Relaxed structures: amorphous SiO2/HfO2 with an oxide layer of 75% P and 25% B

Each slab has the added oxide between SiO2 below and HfO2 above. Learned potentials melted, quenched and relaxed it. DFT then relaxed only its middle, for up to 12 steps.

A slab (B2Hf24O114P6Si24), relaxed in r2SCAN:
170
Lattice="10.5 0 0 0 10.5 0 0 0 30" pbc="T T F"
O 3.696 0.195 5.401
O 1.957 2.213 5.438
O 0.95 10.071 5.487
O 6.264 9.827 5.601
O 7.103 7.134 5.774
O 8.821 9.131 5.784
Si 2.177 0.62 5.861
O 6.562 4.452 5.869
O 9.173 5.46 5.864
O 1.336 4.87 5.955
O 0.394 7.495 6.115
O 3.919 3.954 6.213
Si 7.304 8.705 6.229
Si 5.102 0.3 6.257
Si 2.313 3.588 6.305
Si 7.601 5.665 6.311
Si 10.387 9.056 6.271
O 5.554 1.892 6.377
Si 0.138 5.901 6.465
Si 5.445 3.518 6.671
O 2.238 0.575 7.469
O 4.855 10.169 7.741
O 6.982 8.707 7.842
O 10.259 9.547 7.814
O 2.057 3.175 7.852
O 7.612 5.646 7.933
O 0.058 5.784 8.08
O 5.776 3.847 8.261
Si 1.889 1.726 8.537
O 4.657 7.613 8.646
Si 5.565 8.991 8.607
O 0.335 1.472 8.933
Si 6.919 4.729 9.065
Si 10.296 10.442 9.143
O 7.977 3.379 9.356
O 8.772 0.506 9.556
O 2.878 1.395 9.724
Si 0.135 6.005 9.698
O 3.327 5.7 9.866
O 6.465 1.454 10.136
Si 8.029 1.9 10.078
Si 3.994 7.174 10.12
O 5.744 9.439 10.144
O 9.126 6.471 10.164
O 0.679 9.782 10.251
O 0.979 4.752 10.363
O 0.923 7.246 10.365
O 3.053 8.483 10.44
O 6.777 5.448 10.491
Si 1.524 8.611 10.924
Si 5.809 0.294 11.013
Si 2.493 4.801 10.979
Si 3.087 1.695 11.279
O 3.068 3.316 11.328
Si 8.196 5.771 11.279
O 4.429 0.858 11.608
O 9.143 4.506 11.562
O 4.763 6.953 11.569
O 8.465 2.061 11.655
O 1.924 1.022 12.185
O 6.776 10.383 12.307
O 2.688 5.598 12.385
O 1.412 9.048 12.489
Si 8.982 3.269 12.568
O 7.867 6.393 12.75
Si 3.958 6.471 12.929
O 10.396 2.942 13.219
P 1.55 10.433 13.287
O 5.678 1.507 13.748
O 7.999 3.935 13.697
P 6.428 0.084 13.799
O 3.388 7.707 13.751
O 0.316 0.291 13.989
O 4.877 5.625 14.003
Si 8.165 5.498 14.108
O 5.467 9.516 14.22
O 2.802 10.279 14.156
B 0.393 2.761 14.461
O 7.585 0.253 14.749
O 1.701 2.825 14.697
O 9.658 5.794 14.703
O 4.262 3.106 14.978
P 5.407 2.158 15.165
O 7.146 5.862 15.348
Hf 3.774 8.865 15.255
O 9.961 2.744 15.549
Si 5.468 5.923 15.491
O 6.727 2.737 15.648
B 9.872 6.849 15.56
O 9.013 7.877 15.62
O 5.413 7.517 15.856
O 5.101 1.023 16.144
O 2.838 7.251 16.303
Hf 2.745 3.078 16.355
O 0.406 6.771 16.483
O 2.046 4.888 16.592
O 5.094 4.972 16.737
Hf 7.297 1.08 16.784
Hf 7.395 7.826 16.787
O 2.777 9.917 16.83
P 10.277 2.203 16.977
P 1.826 6.365 16.958
O 1.247 1.848 17.089
O 9.286 1.053 17.196
O 6.689 9.686 17.19
O 9.995 3.281 18.029
O 3.677 2.847 18.208
P 2.262 9.646 18.245
O 6.669 2.305 18.261
O 8.61 7.225 18.269
O 0.905 8.977 18.33
O 6.134 7.497 18.402
O 1.81 6.483 18.485
Hf 5.36 4.178 18.625
O 3.471 8.758 18.824
O 2.266 0.403 19.13
Hf 5.626 9.423 19.054
O 6.99 4.973 19.416
O 4.157 5.419 19.539
Hf 10.366 7.438 19.566
O 7.297 10.302 19.652
O 10.133 5.503 19.832
O 4.87 0.552 19.884
Hf 3.331 1.89 19.988
Hf 10.267 3.623 20.005
Hf 7.172 6.807 19.966
Hf 3.353 7.085 20.082
Hf 6.831 1.623 20.163
O 1.618 2.98 20.507
O 5.146 2.96 20.494
O 8.561 2.76 20.567
O 1.581 7.863 20.636
O 5.241 8.02 20.58
O 8.732 7.971 20.621
O 3.371 1.578 22.232
O 6.876 1.579 22.232
O 10.374 1.578 22.233
O 3.378 6.829 22.232
O 6.88 6.829 22.229
O 10.376 6.828 22.231
O 3.379 4.106 22.432
O 6.881 4.107 22.429
O 10.379 4.106 22.43
O 3.378 9.357 22.426
O 6.877 9.356 22.424
O 10.379 9.356 22.427
Hf 1.628 2.994 22.718
Hf 5.131 2.996 22.717
Hf 8.629 2.994 22.718
Hf 1.629 8.245 22.714
Hf 5.128 8.245 22.712
Hf 8.628 8.244 22.711
Hf 3.377 0.332 23.817
Hf 6.877 0.329 23.816
Hf 10.376 0.331 23.817
Hf 3.38 5.58 23.819
Hf 6.881 5.584 23.817
Hf 10.379 5.58 23.818
O 1.625 1.626 24.191
O 5.125 1.627 24.188
O 8.626 1.627 24.193
O 1.628 4.434 24.246
O 5.132 4.436 24.243
O 8.629 4.437 24.243
O 1.629 6.876 24.187
O 5.131 6.877 24.186
O 8.628 6.88 24.189
O 1.627 9.685 24.239
O 5.128 9.685 24.24
O 8.625 9.686 24.236

A slab (B2Hf24O114P6Si24), relaxed in r2SCAN:
170
Lattice="10.5 0 0 0 10.5 0 0 0 30" pbc="T T F"
O 6.327 1.685 5.334
O 8.274 3.358 5.253
O 5.627 4.313 5.568
O 10.084 5.055 5.662
O 4.597 10.316 5.694
O 1.891 0.118 5.793
Si 6.782 3.162 5.825
O 0.167 2.249 5.967
Si 9.652 3.538 6.109
O 1.067 7.062 6.115
O 9.02 7.674 6.134
O 9.786 10.264 6.094
O 7.184 9.766 6.196
Si 5.993 0.391 6.262
O 3.271 8.268 6.334
O 3.303 5.57 6.409
Si 3.222 9.884 6.414
Si 0.534 0.724 6.497
Si 10.114 6.482 6.472
Si 8.67 9.215 6.625
Si 4.653 4.762 6.834
Si 2.508 6.942 6.826
O 6.888 3.154 7.453
O 4.352 3.371 7.67
O 9.363 3.619 7.692
O 5.704 0.952 7.786
O 5.41 5.811 7.8
O 3.261 10.345 7.966
O 0.81 0.624 8.126
O 9.987 6.098 8.064
O 8.748 9.251 8.246
Si 5.638 2.513 8.259
O 2.224 7.022 8.419
Si 9.175 4.836 8.731
O 6.569 7.898 8.744
Si 2.168 0.381 9.016
O 7.698 5.417 8.995
Si 6.348 6.304 9
Si 7.664 8.93 9.416
O 2.607 1.922 9.521
O 7.065 10.357 9.811
O 5.861 2.279 9.877
Si 1.858 6.723 9.919
O 1.278 5.269 10.059
O 9.534 4.232 10.183
O 5.504 5.87 10.321
O 2.412 10.053 10.358
Si 6.29 0.912 10.738
O 8.133 8.081 10.708
O 1.172 7.878 10.815
Si 2.642 2.654 10.981
O 3.621 3.999 10.986
Si 0.328 4.427 11.099
O 3.17 6.709 11.066
O 4.971 0.069 11.2
Si 4.33 5.421 11.307
O 1.156 3.104 11.412
O 9.517 0.237 11.516
Si 3.416 10.498 11.59
O 7.252 1.296 12.011
O 3.053 1.502 12.052
Si 2.233 7.881 12.082
Si 8.091 8.046 12.339
O 0.022 5.222 12.443
O 3.09 9.168 12.519
P 8.494 0.404 12.556
O 4.709 5.663 12.809
O 9.596 7.677 12.752
O 7.035 6.944 12.872
O 7.744 9.535 12.897
O 1.578 7.143 13.323
Si 0.037 6.548 13.367
Si 5.928 6.167 13.803
O 8.944 1.016 13.905
O 0.68 0.185 14.361
O 6.465 4.842 14.478
B 10.061 0.811 14.814
O 10.023 6.277 14.82
O 5.294 7.269 14.772
O 6.175 0.511 14.948
O 3.652 0.843 14.882
O 5.155 2.865 14.95
B 6.345 3.602 15.097
P 5.034 1.319 15.357
O 3.255 8.317 15.562
Hf 2.169 9.999 15.568
O 7.387 3.135 15.75
O 9.918 1.313 16.083
P 4.364 7.354 16.08
O 10.102 4.219 16.162
P 10.103 5.724 16.292
O 3.888 5.971 16.482
O 0.934 6.232 16.826
O 0.787 9.556 16.805
O 4.906 1.369 16.997
O 8.894 6.272 17.003
Hf 8.778 2.939 17.122
O 2.495 0.817 17.215
O 5.187 7.86 17.224
Hf 0.505 0.636 17.997
P 3.747 1.295 18.044
O 7.578 1.536 18.112
O 5.836 4.382 18.324
O 7.039 9.516 18.269
O 10.333 2.443 18.49
O 3.363 2.634 18.576
O 8.433 4.208 18.596
Hf 4.895 6.014 18.566
O 2.872 8.094 18.63
Hf 1.442 6.696 18.737
O 10.135 7.796 18.829
P 7.729 0.246 18.863
O 9.291 10.413 18.928
O 4.054 0.238 19.094
O 2.891 5.36 19.084
Hf 8.641 6.303 19.144
O 6.697 6.952 19.128
O 0.096 5.427 19.59
O 1.248 10.35 19.723
Hf 9.962 3.641 20.246
Hf 6.651 3.935 20.234
Hf 6.588 8.701 20.179
Hf 3.021 9.223 20.175
O 7.266 0.193 20.322
Hf 3.338 3.796 20.331
Hf 10.208 9.057 20.321
O 4.953 5.229 20.511
O 1.394 7.928 20.743
O 8.434 8.015 20.723
O 4.736 8.222 20.677
O 8.295 2.623 20.786
O 4.958 2.667 20.77
O 1.398 2.983 20.755
O 8.194 5.231 20.755
O 3.098 3.857 22.407
O 6.6 3.861 22.408
O 10.091 3.862 22.409
O 3.098 9.106 22.402
O 6.599 9.11 22.404
O 10.09 9.11 22.403
O 3.102 1.331 22.598
O 6.603 1.333 22.603
O 10.101 1.334 22.601
O 3.101 6.58 22.6
O 6.601 6.582 22.604
O 10.1 6.583 22.601
Hf 1.352 2.446 22.889
Hf 4.852 2.446 22.889
Hf 8.351 2.451 22.892
Hf 1.351 7.694 22.885
Hf 4.853 7.695 22.886
Hf 8.35 7.7 22.889
Hf 3.101 5.109 23.99
Hf 6.602 5.111 23.993
Hf 10.1 5.112 23.992
Hf 3.101 10.359 23.985
Hf 6.602 10.36 23.989
Hf 10.1 10.361 23.988
O 1.353 1.006 24.414
O 4.851 1.006 24.415
O 8.352 1.008 24.416
O 1.35 3.816 24.36
O 4.851 3.815 24.363
O 8.349 3.817 24.371
O 1.352 6.258 24.415
O 4.85 6.258 24.417
O 8.352 6.259 24.418
O 1.349 9.065 24.355
O 4.85 9.065 24.358
O 8.349 9.066 24.365

A slab (B2Hf24O114P6Si24), relaxed in r2SCAN:
170
Lattice="10.5 0 0 0 10.5 0 0 0 30" pbc="T T F"
O 10.432 10.447 5.07
O 2.629 0.649 5.171
O 0.204 5.222 5.168
O 7.85 9.579 5.193
O 0.784 2.546 5.348
O 2.8 4.302 5.287
O 5.471 4.987 5.399
O 8.093 5.905 5.359
O 9.876 7.841 5.521
O 6.049 7.687 5.552
O 5.212 10.276 5.567
Si 1.084 0.961 5.652
Si 1.238 4.073 5.749
Si 9.383 9.387 5.763
O 4.524 2.376 5.883
Si 6.55 6.152 5.866
Si 9.622 6.257 5.868
Si 4.026 0.804 6.039
Si 4.257 4.004 5.983
Si 6.425 9.243 5.951
O 1.032 0.646 7.239
O 1.184 4.244 7.361
O 9.28 9.691 7.368
O 4.113 4.438 7.54
O 6.723 6.075 7.46
O 9.85 6.064 7.487
O 3.598 0.367 7.573
O 6.734 9.429 7.553
Si 8.024 10.09 8.317
Si 2.177 0.593 8.361
O 7.815 1.216 8.407
Si 0.467 5.274 8.381
O 5.628 2.714 8.687
Si 4.712 4.012 8.975
Si 6.37 6.369 8.952
O 2.382 1.988 9.114
O 1.564 6.28 9.063
O 5.256 7.525 9.121
Si 6.857 2.027 9.496
O 10.284 4.465 9.599
O 5.702 5.08 9.633
O 1.696 10.083 9.553
O 7.711 6.655 9.788
O 8.228 9.456 9.768
O 3.576 3.917 10.125
O 7.66 3.1 10.414
O 6.114 1.04 10.52
Si 2.675 2.653 10.542
Si 1.832 6.701 10.621
Si 4.802 7.783 10.658
O 4.87 9.377 10.836
O 3.389 7.05 10.924
O 1.018 8.035 10.974
Si 1.154 9.625 11.029
Si 0.291 4.236 11.133
O 1.278 2.973 11.238
Si 8.661 9.372 11.33
Si 7.5 6.766 11.396
O 10.127 10.083 11.449
O 3.47 1.795 11.643
O 1.188 5.534 11.552
Si 5.896 10.392 11.608
O 5.97 7.265 11.671
O 8.634 7.83 11.848
Si 7.944 3.761 11.884
O 9.548 3.836 12.037
O 7.56 5.328 12.072
O 7.393 10.026 12.129
O 2.236 10.081 12.166
Si 3.388 0.586 12.699
O 4.955 0.199 12.9
O 7.075 3.015 13.038
O 2.986 0.962 14.252
O 5.385 5.455 14.269
O 9.558 2.66 14.384
O 9.487 6.888 14.486
O 1.605 2.922 14.594
O 4.23 3.091 14.555
O 1.987 7.899 14.629
Hf 6.29 3.669 14.702
O 7.004 7.267 14.921
P 3.022 2.312 15.025
O 4.566 7.702 14.967
O 7.878 4.953 15.124
P 0.195 2.397 15.24
P 8.315 6.398 15.295
P 5.611 6.551 15.301
O 0.453 0.828 15.466
P 3.127 7.868 15.643
Hf 0.506 7.121 15.976
O 0.404 5.212 16.221
O 10.368 9.083 16.233
O 2.793 6.558 16.403
O 2.967 2.156 16.511
O 6.586 2.778 16.469
O 3.169 9.134 16.46
O 0.18 2.875 16.693
O 5.639 6.074 16.699
O 8.707 6.709 16.754
P 0.07 10.474 16.76
B 0.176 4.26 17.201
O 9.263 0.539 17.331
O 1.201 0.112 17.78
B 6.765 2.804 17.797
O 1.03 7.4 18.029
O 9.521 4.436 18.074
O 1.361 4.216 18.197
O 3.926 4.279 18.337
O 3.817 0.8 18.537
O 6.808 4.011 18.526
Hf 2.747 5.993 18.542
O 3.799 7.722 18.473
O 6.824 1.636 18.594
Hf 2.895 2.613 18.57
Hf 7.986 5.872 18.594
O 6.984 7.613 18.597
Hf 2.881 9.516 18.567
Hf 8.721 0.606 19.287
O 9.602 9.388 19.63
Hf 5.426 7.64 19.741
Hf 0.208 7.802 19.843
O 9.473 2.299 19.947
Hf 0.059 3.984 19.868
O 9.434 6.163 19.932
Hf 5.402 0.788 19.951
Hf 5.324 4.378 19.971
O 4.587 9.493 19.976
O 4.23 6.002 20.09
O 4.455 2.564 20.164
O 1.709 2.7 20.205
O 1.578 6.009 20.207
O 1.777 9.18 20.209
O 7.168 10.228 20.335
O 6.826 5.821 20.369
O 5.744 7.832 21.771
O 0.438 4.308 21.888
O 5.708 4.277 21.962
O 0.439 7.715 21.96
O 2.968 7.788 22.014
O 0.538 0.676 22.054
O 5.78 0.822 22.071
O 3.046 4.326 22.073
O 2.985 0.67 22.16
Hf 2.145 2.534 22.301
Hf 1.939 5.988 22.32
Hf 6.972 9.483 22.307
O 8.24 4.027 22.363
Hf 1.857 9.484 22.384
Hf 7.181 5.853 22.491
O 8.216 7.878 22.534
O 8.291 0.394 22.959
Hf 7.093 2.332 23.449
Hf 4.455 7.761 23.428
Hf 9.819 4.212 23.547
Hf 4.575 4.462 23.582
Hf 9.877 7.554 23.585
Hf 4.507 0.575 23.681
Hf 10.052 0.875 23.68
O 0.816 2.538 23.827
O 3.732 2.539 23.752
O 0.625 5.964 23.889
O 3.312 6.079 23.918
O 5.804 6.291 23.865
O 5.751 9.298 23.877
O 8.685 5.904 24.008
O 0.224 9.449 24.033
O 3.201 9.421 23.99
O 8.903 2.484 24.389
O 6.264 3.817 24.369
O 6.033 1.265 24.689

A slab (B2Hf24O114P6Si24), relaxed in r2SCAN:
170
Lattice="10.5 0 0 0 10.5 0 0 0 30" pbc="T T F"
O 8.019 7.15 5.215
O 6.321 9.27 5.321
O 5.318 6.712 5.467
O 4.869 4.063 5.608
O 8.17 0.663 5.671
O 5.598 1.404 5.843
Si 6.573 7.713 5.793
O 0.346 6.641 5.862
O 3.066 2.214 6.021
Si 6.651 0.181 6.107
O 2.818 5.676 6.114
Si 4.449 5.534 6.208
O 0.367 1.914 6.259
Si 4.62 2.615 6.34
Si 9.285 6.987 6.254
O 8.524 3.012 6.44
Si 9.27 1.555 6.536
O 1.88 10.378 6.586
Si 1.857 1.486 6.818
Si 1.638 6.504 6.864
O 9.398 8.479 6.906
O 8.886 5.684 7.136
O 2.342 7.92 7.184
O 6.735 7.722 7.413
Si 8.494 4.187 7.552
O 6.513 10.289 7.705
O 4.791 5.529 7.803
Si 1.972 9.331 7.819
O 9.37 0.597 7.859
O 4.869 2.918 7.942
Si 9.541 9.507 8.162
O 7.057 4.287 8.253
O 1.124 5.967 8.331
O 2.27 1.735 8.405
Si 6.81 8.898 8.523
O 9.59 3.572 8.58
Si 5.484 4.293 8.597
O 0.569 9.319 8.655
O 3.149 9.835 8.811
O 8.317 9.045 9.156
Si 2.999 0.779 9.562
O 5.641 8.559 9.562
Si 1.4 5.84 9.937
O 4.481 1.086 10.18
Si 9.797 3.575 10.166
O 5.289 4.41 10.189
O 2.969 5.484 10.167
O 10.324 2.11 10.537
O 0.378 4.731 10.517
O 1.999 0.721 10.829
O 8.366 3.79 10.916
O 1.197 7.163 10.853
Si 4.329 5.394 11.035
Si 4.904 8.43 10.995
O 3.307 8.665 11.205
O 5.072 6.816 11.342
O 6.88 1.56 11.359
Si 5.41 0.815 11.513
Si 0.83 1.487 11.628
O 5.59 9.699 11.782
Si 7.523 2.928 11.995
Si 2.091 7.917 11.998
O 1.456 2.756 12.433
O 3.886 4.624 12.439
O 0.029 0.572 12.657
O 4.709 1.493 12.79
O 6.436 3.721 12.838
O 1.114 8.721 12.949
O 2.901 6.957 13.048
O 8.764 2.588 13.087
Si 3.204 5.546 13.698
Hf 4.813 3.089 13.878
Si 1.607 3.226 13.96
O 1.766 4.851 14.037
Hf 10.373 9.705 14.089
P 9.233 2.243 14.496
O 2.948 2.662 14.6
O 0.186 2.742 14.711
O 4.437 5.344 14.719
O 9.194 8.08 14.759
O 8.99 0.809 14.856
O 6.013 2.502 15.38
O 8.45 3.192 15.482
O 0.908 10.284 15.559
O 7.223 6.972 15.998
P 8.512 7.738 16.079
O 5.837 10.011 16.059
P 7.099 3.004 16.321
O 4.597 7.791 16.348
Hf 5.379 5.913 16.649
O 8.391 9.075 16.841
P 4.739 9.232 16.802
O 3.405 9.904 16.776
O 6.814 4.368 16.853
O 9.562 6.862 16.925
O 4.074 4.491 17.082
Hf 1.65 0.394 17.267
O 7.39 1.919 17.351
O 2.95 1.875 17.614
Hf 7.179 10.415 17.627
B 3.378 4.279 18.19
O 5.415 9.308 18.27
O 0.234 1.53 18.384
B 3.869 2.05 18.531
O 2.223 4.818 18.517
P 9.539 6.449 18.479
O 8.935 5.047 18.624
O 5.267 6.328 18.58
O 1.471 9.61 18.66
O 0.458 6.519 18.971
O 4.779 1.184 19.098
O 8.526 7.389 19.137
O 3.983 3.317 19.159
O 7.978 10.148 19.372
P 0.081 1.964 19.85
O 9.25 2.666 20.13
O 1.19 2.982 20.217
O 6.659 3.295 20.321
Hf 1.381 5.011 20.298
Hf 4.953 6.722 20.421
O 3.461 8.339 20.419
Hf 4.832 9.849 20.351
Hf 8.277 4.443 20.505
Hf 8.329 8.729 20.637
Hf 1.531 9.368 20.562
O 6.206 8.361 20.713
O 0.17 0.704 20.771
Hf 5.121 2.437 20.796
O 10.268 8.535 20.881
O 3.161 0.408 21.041
O 3.167 5.698 21.013
O 6.183 0.729 21.104
O 10.027 5.411 21.091
O 6.689 5.777 21.057
O 1.36 4.412 22.67
O 4.855 4.414 22.672
O 8.365 4.416 22.672
O 1.355 9.663 22.664
O 4.865 9.664 22.666
O 8.36 9.666 22.665
O 1.364 1.692 22.853
O 4.858 1.692 22.858
O 8.361 1.691 22.858
O 1.361 6.938 22.862
O 4.86 6.94 22.86
O 8.358 6.94 22.86
Hf 3.11 0.574 23.143
Hf 6.609 0.575 23.146
Hf 10.111 0.572 23.145
Hf 3.11 5.821 23.155
Hf 6.609 5.824 23.152
Hf 10.109 5.822 23.155
Hf 1.36 8.407 24.249
Hf 4.861 8.409 24.249
Hf 8.36 8.412 24.25
Hf 1.362 3.156 24.251
Hf 4.859 3.157 24.253
Hf 8.363 3.157 24.251
O 3.106 4.447 24.628
O 10.114 4.45 24.629
O 6.61 4.45 24.623
O 3.107 9.698 24.611
O 6.612 9.703 24.621
O 10.109 9.701 24.62
O 3.11 2.004 24.678
O 6.609 2.01 24.674
O 10.113 2.007 24.671
O 3.112 7.258 24.681
O 6.608 7.261 24.678
O 10.108 7.26 24.677

A slab (B2Hf24O114P6Si24), relaxed in r2SCAN:
170
Lattice="10.5 0 0 0 10.5 0 0 0 30" pbc="T T F"
O 5.676 0.878 5.188
O 5.989 3.707 5.32
O 4.788 8.552 5.404
O 7.83 5.786 5.595
O 5.156 6.067 5.95
O -0.001 6.681 6.043
Si 5.198 10.013 6.007
Si 5.959 2.256 6.07
Si 6.423 5.077 6.096
O 2.629 6.923 6.082
Si 4.192 7.309 6.31
O 8.448 8.192 6.443
O 2.158 2.069 6.464
O 1.403 4.589 6.46
Si 8.938 6.659 6.45
O 8.978 0.225 6.678
O 7.445 2.252 6.693
O 3.774 10.405 6.676
Si 1.363 6.176 6.783
O 10.113 2.678 6.986
O 6.44 9.789 7.028
Si 1.163 3.161 7.146
O 4.737 2.256 7.17
Si 8.029 9.513 7.236
Si 3.377 1.341 7.26
Si 8.837 1.728 7.291
O 6.666 4.734 7.69
O 4.245 7.67 7.907
O 8.926 6.031 7.961
O 1.363 6.406 8.411
O 6.693 7.176 8.531
Si 7.486 5.762 8.644
O 1.645 3.34 8.702
O 2.813 1.052 8.757
O 8.263 9.516 8.846
O 8.643 1.626 8.898
Si 5.213 7.354 9.148
Si 7.913 0.424 9.729
Si 2.41 2.27 9.721
O 6.331 0.883 9.868
Si 0.932 6.381 9.953
O 7.509 5.1 10.089
O 4.721 6.132 10.054
O 5.381 8.644 10.144
O 3.904 2.406 10.385
O 10.432 7.598 10.376
O 0.245 5.008 10.509
O 2.268 6.532 10.828
Si 5.184 1.47 10.886
O 1.375 1.946 10.904
O 8.5 0.363 11.24
Si 3.746 6.323 11.356
O 4.68 0.094 11.689
O 5.872 2.697 11.723
Si 7.719 5.421 11.654
O 8.214 6.981 11.716
Si 5.059 8.983 11.698
Si 9.746 7.583 11.868
O 3.917 4.887 12.099
Si 10.388 4.886 12.108
O 4.083 7.731 12.131
O 8.846 4.435 12.227
Si 1.122 2.195 12.481
Si 5.24 3.994 12.493
O 6.388 5.136 12.514
O 9.868 9.071 12.471
Si 9.274 0.069 12.635
O 0.036 6.407 12.706
O 0.724 3.719 12.799
O 6.283 8.824 12.776
O 10.493 1.116 12.921
O 2.585 2.098 13.215
B 6.815 8.077 13.753
O 8.199 0.198 13.891
O 4.766 3.266 13.871
O 8.167 8.107 14.141
P 3.389 2.774 14.398
O 6.293 7.139 14.672
O 2.675 3.959 14.974
O 8.55 5.761 15.23
O 3.67 1.634 15.328
P 7.798 7.054 15.304
P 7.759 0.606 15.351
O 7.288 1.968 15.475
O 6.675 10.005 15.857
O 3.218 6.992 16.004
O 9.01 0.144 16.215
O 2.734 9.501 16.261
O 0.807 0.936 16.548
O 0.786 5.605 16.521
O 8.037 7.646 16.663
Hf 2.718 5.053 16.787
P 3.367 8.244 16.82
O 4.97 8.528 16.875
Hf 2.804 1.034 17.082
P 9.958 0.928 17.239
P 5.801 9.825 17.227
Hf 9.568 6.115 17.288
O 4.891 0.507 17.374
O 4.691 5.071 17.403
O 9.334 2.262 17.515
O 2.368 2.961 17.569
O 7.805 5.202 18.123
O 2.865 7.991 18.259
O 6.663 9.522 18.422
O 10.219 7.574 18.526
O 10.069 10.498 18.486
O 2.597 0.041 18.822
O 2.452 5.3 18.774
O 10.195 4.916 18.88
Hf 5.825 5.257 18.918
O 6.489 3.333 19.231
Hf 8.595 3.558 19.209
Hf 1.174 8.833 19.172
Hf 1.468 3.544 19.409
O 5.335 7.102 19.664
B 6.496 2.106 19.874
O 10.316 2.473 19.919
O 5.352 1.474 20.105
O 7.834 1.74 20.068
O 2.643 2.371 20.34
O 8.178 7.259 20.414
Hf 6.607 8.529 20.366
Hf 3.6 0.702 20.476
Hf 9.657 0.658 20.53
Hf 3.101 6.143 20.471
Hf 9.867 6.274 20.497
O 1.36 7.429 20.532
O 4.579 4.836 20.65
O 0.939 10.052 20.787
O 8.594 4.614 20.883
O 4.808 9.524 20.944
O 8.255 9.8 20.925
O 1.403 4.85 20.973
O 3.045 0.658 22.559
O 6.545 0.662 22.559
O 10.038 0.663 22.56
O 3.046 5.908 22.558
O 6.544 5.911 22.558
O 10.037 5.912 22.559
O 3.05 3.382 22.75
O 6.55 3.385 22.756
O 10.049 3.386 22.756
O 3.051 8.633 22.751
O 6.551 8.635 22.756
O 10.049 8.637 22.756
Hf 1.3 4.499 23.042
Hf 4.8 4.5 23.043
Hf 8.298 4.502 23.045
Hf 1.3 9.749 23.043
Hf 4.801 9.749 23.044
Hf 8.299 9.752 23.047
Hf 3.05 1.913 24.142
Hf 6.55 1.914 24.145
Hf 10.049 1.916 24.145
Hf 3.05 7.162 24.141
Hf 6.55 7.162 24.144
Hf 10.049 7.165 24.144
O 1.297 0.62 24.512
O 4.8 0.62 24.515
O 8.295 0.623 24.52
O 1.297 5.87 24.51
O 4.799 5.869 24.514
O 8.295 5.872 24.517
O 1.302 3.061 24.569
O 4.798 3.061 24.57
O 8.301 3.064 24.571
O 1.302 8.31 24.568
O 4.799 8.311 24.57
O 8.301 8.314 24.571
